Relaxed surfaces of SrBiMnH (P4/nmm)

Miller indices refer to the conventional cell with roughly a = 4.5 Å, c = 9.3 Å. A slab's termination, or an adsorbate's site, needn't be the most stable one. Unless it was free, the lattice is the bulk crystal's, which may come from another functional.

A (102) slab (8 Bi, 8 H, 8 Mn and 8 Sr atoms), relaxed in r2SCAN:
32
Lattice="4.4323 0 0 0 12.8082 0 0 0 26.5973" pbc="T T F"
H 3.324 8.729 7.824
Bi 3.324 12.483 7.895
Mn 3.324 2.414 8.025
Sr 1.108 9.827 8.62
Bi 1.108 3.853 8.743
Sr 3.324 6.482 8.728
Mn 1.108 0.963 9.152
H 1.108 7.395 9.355
Mn 3.324 12.313 10.748
H 3.324 5.907 11.063
Bi 3.324 9.497 11.307
Sr 3.324 3.48 11.659
Sr 1.108 6.805 11.923
Bi 1.108 0.752 12.009
H 1.108 4.374 12.538
Mn 1.108 10.791 12.5
H 3.324 2.841 14.086
Mn 3.324 9.231 14.127
Bi 3.324 6.463 14.616
Sr 3.324 0.412 14.706
Sr 1.108 3.734 14.968
Bi 1.108 10.526 15.318
H 1.108 1.306 15.564
Mn 1.108 7.71 15.878
H 3.324 12.63 17.271
Mn 3.324 6.252 17.474
Sr 1.108 0.733 17.9
Bi 3.324 3.362 17.878
Sr 3.324 10.197 18.007
Mn 1.108 4.8 18.599
Bi 1.108 7.54 18.731
H 1.108 11.292 18.801

A (103) slab (10 Bi, 10 H, 10 Mn and 10 Sr atoms, net moment 0.4 μB), relaxed in r2SCAN with the first 14 atoms held:
40
Lattice="4.4323 0 0 0 16.195 0 0 0 28.2281" pbc="T T F"
Bi 1.108 15.287 11.85
Sr 3.324 1.852 11.937
Sr 1.108 5.063 12.673
Bi 3.324 7.823 12.76
H 1.108 2.548 12.938
Mn 3.324 10.646 12.938
H 3.324 0.728 14.203
Mn 1.108 8.826 14.203
Bi 1.108 11.648 14.38
Sr 3.324 14.408 14.467
Sr 1.108 1.424 15.203
Bi 3.324 4.184 15.291
Mn 3.324 7.006 15.468
H 1.108 15.104 15.468
Bi 3.324 15.098 7.611
Mn 3.324 1.576 8.211
Mn 1.108 16.156 9.124
Bi 1.108 2.896 9.208
H 3.324 7.841 9.187
Sr 3.324 5.442 9.563
Sr 1.108 8.778 10.139
Bi 3.324 11.483 10.208
Mn 3.324 14.331 10.315
H 1.108 6.254 10.389
Mn 1.108 12.473 11.624
H 3.324 4.404 11.756
Mn 1.108 5.098 16.815
Sr 3.324 10.707 16.796
Bi 1.108 7.996 16.941
H 3.324 13.212 16.862
Sr 1.108 14.023 17.603
Bi 3.324 0.41 17.969
Mn 3.324 3.321 18.049
H 1.108 11.547 18.07
Mn 1.108 1.646 18.97
H 3.324 9.642 19.285
Sr 3.324 6.94 19.399
Bi 1.108 4.303 19.572
Sr 1.108 10.16 20.018
H 1.108 7.857 20.464

A (101) slab (6 Bi, 6 H, 6 Mn and 6 Sr atoms), relaxed in r2SCAN with the first 10 atoms held:
24
Lattice="4.4323 0 0 0 10.2525 0 0 0 26.9106" pbc="T T F"
Bi 1.108 3.357 11.217
Bi 3.324 9.483 11.697
Mn 1.108 0.815 12.456
H 3.324 5.941 12.456
Sr 1.108 7.04 12.983
Sr 3.324 3.884 13.928
H 1.108 4.983 14.454
Mn 3.324 10.109 14.454
Bi 1.108 1.441 15.214
Bi 3.324 7.567 15.693
Bi 3.324 1.161 7.551
Mn 1.108 2.321 8.608
H 3.324 7.654 8.567
Sr 1.108 8.949 8.965
Sr 3.324 5.746 10.032
Mn 3.324 1.755 10.333
H 1.108 6.815 10.388
H 3.324 4.11 16.524
Mn 1.108 9.17 16.577
Sr 1.108 5.178 16.878
Sr 3.324 1.976 17.945
H 1.108 3.27 18.343
Mn 3.324 8.605 18.302
Bi 1.108 9.764 19.36

A (113) slab (10 Bi, 10 H, 10 Mn and 10 Sr atoms, net moment 0.1 μB), relaxed in r2SCAN with the first 16 atoms held:
40
Lattice="6.2683 0 0 3.1341 13.1861 0 0 0 25.6718" pbc="T T F"
Bi 3.134 11.843 11.072
Mn 1.567 1.006 11.226
Mn 4.701 1.006 11.226
Bi 6.268 3.355 11.38
Sr 3.134 8.453 12.095
H 1.567 6.482 12.325
H 4.701 6.482 12.325
Sr 3.134 4.51 12.554
Bi 6.268 9.608 13.269
Mn 4.701 11.957 13.423
Mn 7.835 11.957 13.423
Bi 3.134 1.12 13.577
Sr 6.268 6.219 14.292
H 1.567 4.247 14.522
H 4.701 4.247 14.522
Sr 6.268 2.275 14.752
H 4.581 10.866 7.947
H 7.956 10.866 7.947
Sr 3.133 12.839 8.01
Sr 3.135 8.996 8.347
Bi 3.135 1.017 8.718
Bi 3.141 5.686 8.899
Mn 4.617 3.379 9.117
Mn 1.687 3.381 9.171
Sr 6.269 10.796 9.911
H 4.8 8.729 10.034
H 7.738 8.727 10.032
Sr 6.27 6.714 10.435
Bi 3.134 7.401 15.398
Mn 4.728 9.747 15.68
Mn 7.809 9.747 15.68
Bi 3.134 12.073 15.766
H 1.765 1.99 16.495
H 4.503 1.99 16.495
Sr 3.135 4.031 16.513
Sr 3.134 0.043 16.775
Mn 4.894 7.484 17.572
Mn 7.643 7.485 17.572
Bi 6.27 5.126 17.751
Bi 6.268 9.892 18.054
